Relaxed point defects in Sr3Ga2As4 (C2/c)

Each is one defect in a periodic cell, named by the atoms that it adds and removes. Nearby atoms may have rearranged, and its site needn't be the most stable one. Unless it was free, the lattice is the bulk crystal's, which may come from another functional.

One As vacancy (As23Ga12Sr18, charge +3), relaxed in r2SCAN+rVV10:
53
Lattice="0 10.4857 0 -6.779 5.2429 6.794 13.4617 0 6.7692" pbc="T T T"
Sr -0.084 1.038 1.69
Ga 3.979 4.03 2.849
Ga -2.793 9.224 2.838
As 2.087 9.62 2.976
Sr 1.612 6.57 3.082
Ga 2.853 1.343 3.437
As 1.56 3.371 3.357
As 5.177 1.867 3.584
Sr -1.72 3.906 3.638
As -1.592 7.088 3.591
Sr 5.094 9.181 3.603
As 4.59 6.174 3.854
As -2.114 11.363 3.927
Sr 6.72 4.259 5.085
Sr -0.104 9.384 5.096
Ga 10.717 1.273 6.213
Ga 3.967 6.45 6.165
Ga -2.815 11.74 6.238
As 8.856 6.127 6.252
As -4.645 6.114 6.364
Sr -5.148 9.134 6.483
Sr 8.405 9.137 6.537
As 8.282 1.87 6.576
Sr 1.581 3.984 6.617
As 1.538 7.049 6.633
As -5.21 12.332 6.659
As 5.14 8.649 6.848
As 11.888 3.399 6.958
Sr -1.691 6.554 6.982
As -1.594 13.868 6.95
Sr 11.815 6.593 7.05
Sr 5.2 11.821 7.128
As 4.552 4.311 7.241
Ga 9.478 3.994 7.344
As -2.186 9.581 7.295
As 11.317 9.603 7.263
Ga -4.02 14.431 7.361
Ga 2.872 8.834 7.55
Sr 6.708 6.278 8.466
Sr -0.162 11.556 8.506
Ga 3.964 4.002 9.617
As 2.027 9.725 9.553
As 8.79 4.365 9.675
Sr 8.385 11.827 9.926
As 1.535 13.871 9.923
Sr 1.613 6.568 10.037
As 8.257 8.636 10
As 5.164 12.353 10.334
Sr 5.056 9.181 10.532
As 4.585 6.16 10.654
Ga 2.771 11.814 10.731
Ga 9.435 6.503 10.757
Sr 6.687 14.7 11.886

One As vacancy (As23Ga12Sr18, charge -1), relaxed in r2SCAN+rVV10:
53
Lattice="0 10.4857 0 -6.779 5.2429 6.794 13.4617 0 6.7692" pbc="T T T"
Sr 0.038 1.031 1.731
Ga 3.944 3.931 2.849
Ga -2.766 9.235 2.847
As 2.164 9.669 3.006
As 1.474 3.546 3.088
Sr 1.657 6.632 3.121
As 5.196 1.837 3.583
Sr -1.65 3.942 3.61
As -1.584 7.112 3.562
Sr 5.11 9.148 3.635
As 4.639 6.109 3.868
As -2.099 11.385 3.905
Ga 2.657 11.865 4.349
Sr 6.749 4.17 5.091
Sr 0.04 9.448 5.126
Ga 10.686 1.249 6.198
Ga 3.93 6.55 6.207
Ga -2.778 11.746 6.236
As -4.62 6.123 6.328
As 8.862 6.127 6.317
Sr 1.628 3.882 6.375
Sr 8.342 9.142 6.514
As 8.266 1.821 6.649
As 1.492 6.979 6.579
Sr -5.131 9.155 6.613
As -5.188 12.353 6.64
As 11.873 3.374 6.909
As 5.144 8.646 6.937
Sr 4.89 11.768 6.926
Sr 11.83 6.567 6.998
As -1.561 13.849 6.952
Sr -1.66 6.567 7.087
As 4.56 4.339 7.234
Ga 2.532 9.379 7.18
Ga 9.464 3.956 7.344
As -2.142 9.588 7.283
As 11.333 9.597 7.265
Ga -4.001 14.467 7.433
Sr 6.683 6.266 8.447
Sr 0.016 11.461 8.471
Ga 3.963 3.961 9.586
As 8.816 4.354 9.686
As 2.104 9.574 9.709
Sr 1.616 6.59 9.826
Sr 8.358 11.812 9.93
As 1.553 13.835 9.932
As 8.28 8.642 10.021
As 5.145 12.32 10.329
Sr 5.054 9.145 10.354
As 4.578 6.118 10.656
Ga 9.467 6.509 10.745
Ga 2.721 11.714 10.763
Sr 6.701 14.703 11.886

One Sr vacancy (As24Ga12Sr17, charge -2), relaxed in r2SCAN+rVV10:
53
Lattice="0 10.4857 0 -6.779 5.2429 6.794 13.4617 0 6.7692" pbc="T T T"
Sr -0.014 1.026 1.659
Ga 3.985 3.986 2.787
Ga -2.765 9.227 2.826
As 2.065 9.572 2.886
As 1.571 3.375 3.02
Sr 1.641 6.512 3.337
As 5.171 1.833 3.499
As -1.585 7.084 3.55
Sr -1.57 3.892 3.731
Sr 5.038 9.161 3.691
As 4.649 6.126 3.858
As -2.15 11.387 3.87
Ga 2.716 11.777 3.904
Sr 6.727 4.189 5.07
Sr 0.007 9.506 5.1
Ga 10.681 1.254 6.178
Ga 3.91 6.449 6.217
As 2.105 11.497 6.246
Ga -2.799 11.765 6.239
As -4.646 6.124 6.301
As 8.856 6.091 6.34
As 8.28 1.839 6.646
As 1.56 7.156 6.587
Sr -5.081 9.145 6.585
Sr 8.33 9.15 6.618
As -5.241 12.3 6.652
As 11.882 3.376 6.896
As -1.68 13.906 6.946
Sr 11.831 6.542 7.014
Sr -1.614 6.553 6.991
As 5.141 8.644 6.955
Sr 5.008 11.867 6.999
Ga 2.689 9.304 7.243
As 11.322 9.578 7.239
As 4.562 4.347 7.257
As -2.079 9.634 7.271
Ga 9.478 3.943 7.381
Ga -4.05 14.442 7.358
Sr 0.067 11.776 8.401
Sr 6.7 6.235 8.469
Ga 3.897 3.96 9.57
As 2.026 9.623 9.633
As 8.863 4.321 9.728
Sr 1.622 6.514 9.737
As 8.284 8.63 10.015
Sr 8.328 11.809 9.951
As 1.534 13.893 10.237
As 5.114 12.316 10.342
Sr 5.01 9.151 10.353
As 4.575 6.124 10.648
Ga 9.475 6.487 10.743
Ga 2.694 11.726 10.795
Sr 6.677 14.682 11.866

One Ga vacancy (As24Ga11Sr18, charge -3), relaxed in r2SCAN+rVV10:
53
Lattice="0 10.4857 0 -6.779 5.2429 6.794 13.4617 0 6.7692" pbc="T T T"
Sr 0.121 1.061 1.791
Ga -2.773 9.239 2.835
Ga 3.88 3.806 2.922
As 2.104 9.592 2.862
Sr 1.671 6.642 2.986
As 1.397 3.634 3.055
As -1.608 7.106 3.497
As 5.367 1.869 3.573
Sr -1.633 3.947 3.627
Sr 4.905 9.244 3.754
As 4.612 6.096 3.865
As -2.123 11.38 3.877
Sr 6.716 4.187 5.078
Sr 0.023 9.424 5.087
Ga 10.712 1.269 6.206
Sr 1.634 3.8 6.232
Ga 3.942 6.528 6.188
As 2.088 11.305 6.246
Ga -2.767 11.717 6.223
As -4.612 6.112 6.301
As 8.866 6.142 6.327
As -5.225 12.274 6.46
Sr -5.112 9.142 6.642
Sr 8.35 9.165 6.572
As 8.302 1.835 6.667
As 1.536 7.07 6.651
As 11.882 3.394 6.912
Sr 4.98 11.811 6.869
As -1.598 13.858 6.92
Sr 11.847 6.577 6.981
As 5.129 8.631 7.017
Sr -1.687 6.557 7.241
As 4.543 4.358 7.265
As -2.148 9.587 7.325
As 11.35 9.617 7.263
Ga 9.477 3.974 7.35
Ga 2.652 9.282 7.421
Ga -4.058 14.387 7.396
Sr 6.691 6.261 8.455
Sr 0.021 11.533 8.494
Ga 3.92 3.989 9.607
As 8.811 4.35 9.681
As 2.126 9.584 9.809
Sr 1.608 6.583 9.865
As 8.265 8.644 9.995
Sr 8.35 11.816 9.958
As 1.527 13.892 10.098
As 5.141 12.354 10.331
Sr 5.087 9.172 10.394
As 4.598 6.149 10.66
Ga 9.464 6.51 10.734
Ga 2.732 11.766 10.773
Sr 6.707 14.723 11.887

One Ga vacancy (As24Ga11Sr18, charge -2, atomic moments summing to 0.5 μB), relaxed in r2SCAN+rVV10:
53
Lattice="0 10.4857 0 -6.779 5.2429 6.794 13.4617 0 6.7692" pbc="T T T"
Sr 0.102 1.065 1.837
Ga -2.808 9.242 2.838
Ga 3.874 3.785 2.936
As 2.081 9.602 3.047
As 1.394 3.627 3.101
Sr 1.661 6.633 3.077
As -1.635 7.101 3.495
As 5.364 1.84 3.565
Sr -1.643 3.951 3.642
Sr 4.986 9.198 3.718
As 4.623 6.076 3.838
As -2.166 11.389 3.898
Sr 6.742 4.177 5.029
Sr -0.124 9.354 5.104
As 2.101 11.22 6.02
Ga 10.725 1.272 6.215
Ga 3.974 6.497 6.164
Sr 1.645 3.83 6.264
As 8.861 6.131 6.287
Ga -2.796 11.743 6.25
As -4.617 6.151 6.36
Sr 8.373 9.159 6.542
As 1.546 7.04 6.619
As -5.212 12.37 6.607
As 8.31 1.843 6.65
Sr -5.14 9.178 6.674
As 11.882 3.399 6.922
Sr 5.017 11.792 6.865
Sr 11.833 6.587 6.988
As 5.15 8.614 6.976
As -1.602 13.874 6.956
As 4.573 4.33 7.244
Sr -1.67 6.576 7.243
Ga 2.677 9.219 7.294
As -2.188 9.595 7.344
As 11.354 9.626 7.281
Ga 9.48 3.982 7.357
Ga -4.022 14.481 7.486
Sr 6.698 6.262 8.445
Sr 0.002 11.52 8.434
Ga 3.956 3.991 9.599
As 8.804 4.362 9.695
As 2.126 9.631 9.671
Sr 1.623 6.588 9.851
Sr 8.332 11.833 9.947
As 8.246 8.645 10.019
As 1.547 13.878 10.015
As 5.161 12.353 10.338
Sr 5.072 9.164 10.388
As 4.607 6.145 10.663
Ga 2.743 11.771 10.738
Ga 9.449 6.513 10.77
Sr 6.719 14.742 11.919

One interstitial As atom (As25Ga12Sr18, charge +1), relaxed in r2SCAN+rVV10:
55
Lattice="0 10.4857 0 -6.779 5.2429 6.794 13.4617 0 6.7692" pbc="T T T"
As 0.278 4.144 1.498
Sr 0.013 1.001 1.666
Ga -2.776 9.233 2.81
Ga 3.932 3.932 2.897
As 2.067 9.542 2.875
Sr 1.564 6.551 3.075
As 5.129 1.807 3.592
As 1.487 3.297 3.55
Sr 5.07 9.095 3.632
As -1.651 7.163 3.654
Sr -1.765 3.943 3.943
As 4.551 6.099 3.883
As -2.181 11.377 3.921
Ga 2.76 11.585 3.988
Sr 6.721 4.204 5.084
Sr -0.048 9.458 5.127
Sr -4.723 9.206 5.909
Ga 10.69 1.1 6.169
Ga 3.908 6.493 6.212
As 8.91 6.092 6.286
As -4.659 6.157 6.261
As 2.082 11.374 6.322
Ga -2.744 11.794 6.319
As 8.32 1.815 6.548
Sr 8.36 9.079 6.496
As 1.508 7.088 6.636
As -5.154 12.383 6.568
As 11.842 3.31 6.821
Sr 1.569 3.936 6.784
As 5.112 8.621 6.922
Sr 5.054 11.811 6.974
Sr -1.697 6.606 7.11
As -1.584 13.901 7.085
As 4.558 4.339 7.248
Sr 11.881 6.527 7.176
Ga 9.456 3.946 7.339
As 11.368 9.538 7.254
Ga -4.025 14.489 7.313
Ga 2.7 9.204 7.353
As -2.135 9.619 7.386
Sr 6.694 6.223 8.405
Sr -0.006 11.508 8.538
Ga 3.967 3.959 9.609
As 8.823 4.347 9.66
As 8.243 8.621 9.714
As 2.084 9.572 9.704
Sr 8.34 11.857 9.783
Sr 1.617 6.571 9.955
As 1.548 13.867 10.044
Sr 5.089 9.163 10.249
As 5.154 12.316 10.304
As 4.611 6.131 10.643
Ga 9.412 6.514 10.648
Ga 2.766 11.711 10.742
Sr 6.7 14.657 11.858

One interstitial As atom (As25Ga12Sr18, charge -1), loosely relaxed in r2SCAN+rVV10:
55
Lattice="0 10.4857 0 -6.779 5.2429 6.794 13.4617 0 6.7692" pbc="T T T"
Sr 0.05 1.009 1.727
As 0.032 3.901 1.722
Sr 1.636 6.425 2.945
Ga -2.712 9.205 2.885
As 2.141 9.511 2.941
Ga 4.048 3.947 2.971
As 5.233 1.776 3.621
As -1.568 7.135 3.711
Sr 5.136 9.101 3.685
As 1.786 3.392 3.76
As 4.674 6.133 3.914
As -2.086 11.35 3.965
Ga 2.801 11.632 4.041
Sr -1.748 3.9 4.106
Sr 6.781 4.192 5.122
Sr 0.033 9.394 5.159
Ga 10.75 1.151 6.203
Ga 3.976 6.467 6.229
Sr -4.941 9.168 6.168
As -4.581 6.107 6.302
As 8.905 6.126 6.322
Ga -2.696 11.743 6.337
As 2.135 11.31 6.373
As 11.773 3.398 6.485
As 8.321 1.772 6.616
Sr 8.413 9.091 6.564
As -5.105 12.377 6.555
As 1.581 7.049 6.723
Sr 1.664 3.908 6.838
As 5.167 8.6 6.958
Sr 5.105 11.789 6.971
Sr -1.64 6.588 7.171
As -1.524 13.86 7.19
Ga 9.503 3.94 7.272
As 4.656 4.318 7.274
Sr 11.918 6.436 7.298
As 11.394 9.521 7.298
Ga 2.747 9.175 7.42
As -2.134 9.58 7.393
Ga -3.979 14.451 7.386
Sr 6.752 6.223 8.465
Sr 0.036 11.464 8.559
Ga 4.034 3.936 9.623
As 8.903 4.33 9.644
As 2.115 9.549 9.764
As 8.304 8.618 9.851
Sr 8.43 11.829 9.852
Sr 1.681 6.541 10.045
As 1.609 13.845 10.077
Sr 5.115 9.156 10.196
As 5.206 12.286 10.314
As 4.662 6.071 10.674
Ga 9.487 6.493 10.698
Ga 2.809 11.703 10.797
Sr 6.742 14.629 11.892

One interstitial As atom (As25Ga12Sr18, charge -3), loosely relaxed in r2SCAN+rVV10:
55
Lattice="0 10.4857 0 -6.779 5.2429 6.794 13.4617 0 6.7692" pbc="T T T"
As -0.108 9.045 1.441
Sr 0.15 1.322 1.746
Ga 4.036 4.04 2.784
Sr 1.652 6.672 2.763
As 2.395 9.734 2.939
As 1.619 3.567 3.32
As -1.678 7.061 3.529
As 5.264 1.951 3.62
Sr 5.209 9.208 3.639
Sr -1.691 3.948 3.68
As -2.126 11.377 3.727
As 4.629 6.214 3.824
Ga 2.817 1.398 4.05
Sr 0.014 9.452 4.854
Sr 6.725 4.28 5.105
Ga -2.722 11.709 6.075
Ga 10.726 1.317 6.232
Ga 3.911 6.545 6.159
As -4.608 6.09 6.321
As 8.893 6.159 6.317
Sr -5.035 9.052 6.295
As -5.155 12.049 6.326
As 2.103 11.432 6.364
As 8.284 1.847 6.601
Sr 1.552 3.961 6.557
As 1.525 7.141 6.642
Sr 8.198 9.12 6.562
As 11.895 3.436 6.903
Sr 11.956 6.548 6.943
As -1.533 13.859 6.86
As 5.105 8.663 6.955
Sr 5.061 11.882 7.03
Sr -1.693 6.553 7.126
As 4.536 4.394 7.24
As 11.08 9.518 7.166
As -2.077 9.561 7.208
Ga -4.06 14.338 7.326
Ga 9.469 3.991 7.352
Ga 2.678 9.261 7.363
Sr -0.064 11.547 8.422
Sr 6.692 6.231 8.492
Ga 3.955 4.013 9.622
Ga 10.635 9.169 9.56
As 8.778 4.314 9.689
As 2.066 9.643 9.712
As 8.182 8.573 9.929
Sr 8.349 11.777 9.937
Sr 1.629 6.621 9.967
As 1.529 13.929 10.026
As 5.152 12.354 10.322
Sr 5.062 9.184 10.41
As 4.607 6.157 10.693
Ga 9.43 6.448 10.774
Ga 2.729 11.793 10.753
Sr 6.741 14.684 11.988

One interstitial As atom (As25Ga12Sr18, charge +2, atomic moments summing to 0.5 μB), loosely relaxed in r2SCAN+rVV10:
55
Lattice="0 10.4857 0 -6.779 5.2429 6.794 13.4617 0 6.7692" pbc="T T T"
As 0.411 8.519 1.532
Sr -0.032 1.158 1.677
Ga 4.005 3.982 2.816
Ga -2.843 9.2 2.877
As 2.271 9.544 2.903
As 1.575 3.385 3.228
As 5.149 1.807 3.491
Sr 1.667 6.428 3.454
As -1.612 7.076 3.543
Sr -1.682 3.924 3.636
Sr 5.227 9.108 3.663
As 4.663 6.114 3.876
As -2.169 11.382 3.881
Ga 2.763 1.345 3.99
Sr 6.728 4.148 5.084
Sr -0.007 9.453 5.065
Ga 10.691 1.291 6.173
Ga 4.006 6.476 6.224
As -4.595 6.137 6.344
As 8.803 6.092 6.281
As 2.111 11.322 6.279
Ga -2.582 11.77 6.25
Sr 8.299 9.109 6.509
Sr -5.11 9.151 6.522
As 8.28 1.823 6.61
Sr 1.687 3.866 6.627
As 1.573 7.065 6.631
As -5.155 12.367 6.605
As 11.869 3.391 6.929
Sr 11.715 6.498 6.939
As 5.161 8.61 6.936
As -1.466 13.886 6.937
Sr -1.593 6.611 7.007
Sr 5.063 11.789 7.051
As 4.624 4.327 7.28
As -2.152 9.605 7.263
As 11.231 9.607 7.279
Ga -3.798 14.541 7.265
Ga 9.436 3.956 7.365
Ga 2.759 9.184 7.352
Sr 6.722 6.246 8.482
Sr 0.026 11.468 8.504
Ga 3.973 3.952 9.626
As 8.813 4.332 9.726
As 2.095 9.558 9.687
Sr 8.309 11.822 9.807
Sr 1.636 6.548 9.918
As 8.243 8.627 10.046
As 1.565 13.848 10.011
Sr 5.061 9.128 10.408
As 5.146 12.31 10.373
As 4.591 6.115 10.66
Ga 2.731 11.706 10.745
Ga 9.443 6.489 10.754
Sr 6.676 14.724 11.896

One interstitial Sr atom (As24Ga12Sr19, charge +2), loosely relaxed in r2SCAN+rVV10:
55
Lattice="0 10.4857 0 -6.779 5.2429 6.794 13.4617 0 6.7692" pbc="T T T"
Sr 0.011 1.285 1.671
Sr -0.013 8.264 1.669
Ga 4.02 4.046 2.829
Ga -2.852 9.278 2.866
As 2.172 9.632 2.906
As 1.599 3.447 3.263
As 5.163 1.873 3.522
Sr -1.649 4 3.609
Sr 5.145 9.19 3.603
Sr 1.851 6.462 3.651
As -1.635 7.139 3.782
As -2.088 11.421 3.822
As 4.751 6.169 3.931
Ga 2.779 1.332 3.986
Sr 6.75 4.173 5.071
Sr 0.005 9.549 5.195
Ga 10.71 1.332 6.123
As 8.777 6.159 6.189
Ga -2.704 11.807 6.154
As -4.682 6.155 6.317
Ga 4.026 6.518 6.272
As 2.145 11.405 6.312
Sr 11.672 6.45 6.396
As -5.154 12.363 6.4
Sr -5.119 9.223 6.525
Sr 8.336 9.172 6.5
As 8.326 1.872 6.593
Sr 1.626 3.905 6.674
As 1.591 7.103 6.685
As 11.883 3.442 6.839
As 5.172 8.67 6.918
Sr 5.112 11.845 6.928
As -1.567 13.921 6.91
Sr -1.683 6.638 7.062
As 4.612 4.361 7.248
As 11.284 9.635 7.209
Ga 9.472 4.036 7.293
Ga 2.771 9.253 7.337
As -2.187 9.665 7.269
Ga -3.936 14.502 7.278
Sr 6.744 6.287 8.404
Sr -0.044 11.549 8.477
Ga 3.922 4.01 9.558
As 8.864 4.404 9.638
As 2.048 9.594 9.641
Sr 8.373 11.876 9.849
Sr 1.592 6.584 9.946
As 8.252 8.678 9.997
As 1.523 13.913 9.981
Sr 5.055 9.148 10.218
As 5.106 12.334 10.185
As 4.575 6.157 10.596
Ga 2.668 11.75 10.621
Ga 9.388 6.545 10.744
Sr 6.693 4.295 11.72

One interstitial Sr atom (As24Ga12Sr19, charge +1, atomic moments summing to 0.4 μB), loosely relaxed in r2SCAN+rVV10:
55
Lattice="0 10.4857 0 -6.779 5.2429 6.794 13.4617 0 6.7692" pbc="T T T"
Sr 0.024 8.314 1.635
Sr 0.035 1.297 1.685
Ga 4.005 4.051 2.822
Ga -2.825 9.261 2.832
As 2.196 9.672 2.943
As 1.589 3.462 3.288
As 5.158 1.894 3.558
Sr 1.818 6.475 3.648
Sr 5.138 9.201 3.594
Sr -1.653 3.98 3.655
As -1.59 7.122 3.756
As -2.088 11.398 3.818
As 4.728 6.179 3.922
Ga 2.765 11.84 4.043
Sr 6.749 4.197 5.07
Sr 0.009 9.568 5.189
Ga 10.707 1.334 6.116
Ga -2.761 11.804 6.149
As 8.804 6.168 6.199
As -4.665 6.147 6.303
Ga 4.018 6.527 6.264
As -5.252 12.263 6.334
Sr 11.737 6.444 6.401
Sr -5.119 9.182 6.447
As 2.152 11.421 6.373
Sr 8.332 9.177 6.512
As 8.319 1.88 6.586
Sr 1.596 3.91 6.679
As 1.588 7.107 6.696
As 11.894 3.428 6.834
As 5.171 8.675 6.923
Sr 5.121 11.854 6.934
As -1.583 13.921 6.936
Sr -1.694 6.645 7.079
As 4.596 4.365 7.232
As 11.28 9.637 7.181
Ga 9.488 4.034 7.288
As -2.196 9.652 7.262
Ga -3.968 14.465 7.291
Ga 2.771 9.255 7.358
Sr 6.746 6.278 8.401
Sr -0.067 11.529 8.472
Ga 3.925 4.017 9.552
As 8.868 4.393 9.629
As 2.059 9.596 9.663
As 8.271 8.651 9.93
Sr 8.376 11.852 9.868
Sr 1.589 6.6 9.965
As 1.524 13.919 9.983
Sr 5.076 9.154 10.226
As 5.108 12.346 10.181
As 4.573 6.166 10.585
Ga 2.681 11.759 10.628
Ga 9.415 6.538 10.734
Sr 6.707 4.296 11.727

One interstitial Ga atom (As24Ga13Sr18, charge +3), relaxed in r2SCAN+rVV10:
55
Lattice="0 10.4857 0 -6.779 5.2429 6.794 13.4617 0 6.7692" pbc="T T T"
Sr 0.006 1.313 1.667
Ga -0.022 8.458 1.697
As 1.975 9.599 2.728
Ga 3.979 3.975 2.85
Ga -2.849 9.338 2.962
As 1.547 3.43 3.28
Sr 1.767 6.456 3.434
As 5.069 1.774 3.541
As -1.458 7.21 3.455
Sr 5.068 9.114 3.662
Sr -1.665 4.017 3.763
As 4.699 6.095 3.918
As -2.188 11.479 3.952
Ga 2.652 11.81 4.019
Sr 6.729 4.1 5.079
Sr -0.003 9.507 5.142
Ga 10.805 1.323 6.123
As 8.778 6.083 6.224
As -4.537 6.23 6.206
Ga 3.995 6.459 6.247
As 2.108 11.337 6.329
Ga -2.668 11.826 6.334
Sr -5.125 9.249 6.409
Sr 8.381 9.102 6.486
As 8.388 1.775 6.602
Sr 1.643 3.87 6.644
As 1.562 7.069 6.617
Sr 11.697 6.457 6.694
As -5.342 12.464 6.747
As 11.91 3.429 6.848
As 5.162 8.603 6.926
Sr 5.074 11.774 7
As -1.578 13.935 7.036
Sr -1.602 6.651 7.138
Ga -3.953 14.566 7.192
Ga 9.481 3.964 7.299
As 4.6 4.304 7.268
Ga 2.752 9.172 7.348
As -2.212 9.641 7.282
As 11.44 9.598 7.388
Sr 6.705 6.24 8.405
Sr -0.011 11.491 8.523
Ga 3.928 3.935 9.594
As 8.881 4.389 9.655
As 2.059 9.54 9.667
Sr 8.29 11.894 9.79
Sr 1.614 6.52 9.924
As 8.249 8.698 9.911
As 1.517 13.852 10.01
Sr 5.037 9.122 10.297
As 5.122 12.308 10.314
As 4.591 6.1 10.612
Ga 9.406 6.583 10.581
Ga 2.69 11.7 10.684
Sr 6.685 14.751 11.813

As in place of one Sr atom (As25Ga12Sr17, charge +1), relaxed in r2SCAN+rVV10:
54
Lattice="0 10.4857 0 -6.779 5.2429 6.794 13.4617 0 6.7692" pbc="T T T"
As 0.002 11.214 1.658
As 1.786 9.731 2.694
Ga 3.966 4.02 2.835
Ga -2.764 9.138 2.931
Sr 1.618 6.573 3.172
As 1.575 3.447 3.265
Sr -1.586 3.787 3.436
As 5.121 1.847 3.522
As -1.616 7.031 3.627
Sr 5.077 9.203 3.618
As -2.071 11.313 3.792
As 4.61 6.197 3.863
Ga 2.685 11.787 3.919
Sr 6.725 4.237 5.082
Sr -0.038 9.46 5.125
Ga 10.766 1.321 6.226
Ga 3.978 6.526 6.212
Ga -2.732 11.707 6.189
As 8.862 6.194 6.29
As 2.11 11.37 6.273
As -4.699 6.061 6.402
Sr 8.391 9.2 6.547
As 8.333 1.855 6.639
Sr 1.617 3.917 6.553
As 1.569 7.115 6.59
As -5.174 12.26 6.56
Sr -5.223 9.024 6.781
As 11.875 3.455 6.893
As 5.171 8.658 6.924
As -1.61 13.869 6.933
Sr -1.666 6.557 6.989
Sr 11.841 6.586 6.984
Sr 5.074 11.839 7.037
Ga 9.483 4.023 7.327
As 4.585 4.373 7.265
Ga 2.744 9.232 7.344
As -2.182 9.57 7.268
Ga -4.008 14.36 7.259
As 11.655 9.748 7.439
Sr 6.718 6.285 8.459
Sr -0.045 11.52 8.469
Ga 3.939 3.994 9.615
As 8.828 4.329 9.679
As 2.069 9.609 9.682
Sr 1.612 6.589 9.908
As 8.296 8.637 9.997
Sr 8.357 11.801 9.974
As 1.51 13.906 10.018
Sr 5.054 9.175 10.413
As 5.112 12.352 10.359
As 4.593 6.138 10.679
Ga 2.699 11.767 10.729
Ga 9.397 6.474 10.752
Sr 6.714 14.688 11.842

As in place of one Sr atom (As25Ga12Sr17, charge -1), loosely relaxed in r2SCAN+rVV10:
54
Lattice="0 10.4857 0 -6.779 5.2429 6.794 13.4617 0 6.7692" pbc="T T T"
Sr -0.033 1.03 1.622
As 1.59 3.363 2.792
Ga 4.006 3.999 2.751
Ga -2.799 9.209 2.827
As 2.079 9.554 2.847
Sr 1.635 6.46 3.33
As 5.211 1.845 3.472
Ga 2.766 1.316 3.624
As -1.603 7.076 3.558
Sr 5.046 9.167 3.649
Sr -1.593 3.878 3.718
As 4.661 6.119 3.856
As -2.186 11.379 3.858
Sr 6.705 4.173 5.04
Sr -0.033 9.521 5.034
As 2.121 11.598 5.983
Ga 10.656 1.271 6.227
Ga 3.893 6.532 6.16
Ga -2.772 11.773 6.25
As -4.629 6.112 6.291
As 8.8 6.076 6.379
Sr -4.991 9.145 6.488
As 8.235 1.839 6.642
As 2.066 3.463 6.632
As 1.556 7.253 6.554
Sr 8.311 9.152 6.725
As -5.234 12.279 6.66
As 11.856 3.389 6.951
Sr 11.816 6.541 7.049
Sr -1.609 6.566 6.96
As 5.112 8.659 6.964
Sr 5.045 11.822 7.007
As -1.655 13.919 6.953
As 4.298 4.301 7.331
Ga 2.703 9.347 7.327
As 11.293 9.581 7.251
As -1.978 9.678 7.285
Ga -4.037 14.42 7.324
Ga 9.446 3.935 7.392
Sr 0.193 11.88 8.383
Sr 6.627 6.211 8.484
As 8.809 4.31 9.725
Sr 1.64 6.496 9.713
As 2.033 9.664 9.658
Ga 3.858 14.448 9.779
As 8.238 8.599 9.99
Sr 8.306 11.805 9.973
As 5.101 12.319 10.387
As 1.518 13.918 10.431
Sr 5.01 9.161 10.455
As 4.589 6.147 10.71
Ga 9.448 6.466 10.73
Ga 2.682 11.744 10.869
Sr 6.694 14.669 11.919

As in place of one Sr atom (As25Ga12Sr17, charge -3), relaxed in r2SCAN+rVV10:
54
Lattice="0 10.4857 0 -6.779 5.2429 6.794 13.4617 0 6.7692" pbc="T T T"
Sr -0.028 1.093 1.64
Ga 4.026 4 2.8
Ga -2.71 9.238 2.814
As 1.614 3.374 2.914
As 2.03 9.616 2.895
Sr 1.683 6.494 3.395
As 5.2 1.837 3.5
As -1.545 7.129 3.569
Sr 5.048 9.164 3.703
Ga 2.743 1.329 3.875
As 4.738 6.109 3.866
Ga -3.925 6.499 3.945
As -2.136 11.424 3.856
Sr -1.365 3.902 4.15
Sr 6.817 4.104 5.016
Sr 0.032 9.578 5.14
Ga 10.694 1.222 6.103
As -4.726 6.156 6.233
Ga 4.002 6.483 6.201
As 2.207 11.532 6.227
Ga -2.83 11.715 6.218
As 8.893 6.023 6.358
As 1.673 7.308 6.425
Sr -5.088 9.164 6.557
As 8.324 1.802 6.717
Sr 8.394 9.13 6.66
As -5.255 12.312 6.654
As 11.915 3.346 6.771
As 0.166 4.432 6.762
Sr -1.736 6.679 7.029
As 5.263 8.639 6.965
Sr 5.096 11.862 6.991
Sr 11.848 6.489 7.08
As 4.564 4.336 7.236
Ga 2.814 9.354 7.191
As 11.392 9.568 7.227
As -2.065 9.669 7.279
As -1.907 13.74 7.318
Ga 9.548 3.888 7.418
Ga -4.223 14.525 7.354
Sr 0.201 11.867 8.367
Sr 6.757 6.174 8.476
Sr 1.561 6.227 9.292
As 2.042 9.54 9.561
Ga 3.914 14.343 9.557
As 9.015 4.302 9.779
As 8.332 8.633 9.996
Sr 8.356 11.816 9.952
Sr 5.009 9.076 10.293
As 5.152 12.238 10.324
As 1.61 13.783 10.38
As 4.522 6.063 10.566
Ga 2.73 11.601 10.808
Sr 6.655 14.645 11.796

As in place of one Sr atom (As25Ga12Sr17, charge -2, atomic moments summing to 0.5 μB), relaxed in r2SCAN+rVV10:
54
Lattice="0 10.4857 0 -6.779 5.2429 6.794 13.4617 0 6.7692" pbc="T T T"
Sr -0.01 1.075 1.647
Ga 4.007 4.035 2.816
Ga -2.712 9.21 2.798
As 2.076 9.648 2.946
As 1.589 3.415 2.974
Sr 1.715 6.56 3.319
As 5.177 1.889 3.529
As -1.535 7.084 3.563
Sr 5.121 9.205 3.61
As -2.135 11.402 3.823
Ga 2.733 1.372 3.925
As 4.725 6.149 3.865
Ga -3.93 6.481 3.936
Sr -1.392 3.89 4.068
Sr 6.799 4.152 5.043
Sr 0.01 9.53 5.118
Ga 10.714 1.227 6.122
Ga 3.969 6.478 6.196
Ga -2.833 11.641 6.156
As -4.673 6.144 6.254
As 8.907 6.059 6.333
As 2.138 11.52 6.252
As 1.63 7.239 6.459
Sr -5.116 9.143 6.56
Sr 8.383 9.133 6.608
As -5.212 12.32 6.641
As 8.329 1.817 6.663
As 11.923 3.352 6.783
As 5.222 8.642 6.923
Sr 5.055 11.866 6.963
Sr 11.858 6.5 7.055
Sr -1.682 6.65 7.082
As 0.231 4.293 7.184
As 4.564 4.343 7.221
Ga 2.776 9.331 7.183
As 11.39 9.558 7.216
As -1.924 13.728 7.184
As -2.096 9.62 7.266
Ga 9.554 3.91 7.385
Ga -4.245 14.523 7.412
Sr 0.124 11.692 8.403
Sr 6.753 6.191 8.451
Ga 3.929 3.895 9.536
Sr 1.592 6.399 9.482
As 2.073 9.543 9.587
As 8.999 4.295 9.75
Sr 8.351 11.809 9.897
As 8.338 8.621 9.99
Sr 5.043 9.095 10.287
As 5.159 12.263 10.311
As 1.596 13.794 10.262
As 4.554 6.076 10.583
Ga 2.752 11.625 10.779
Sr 6.676 14.656 11.796
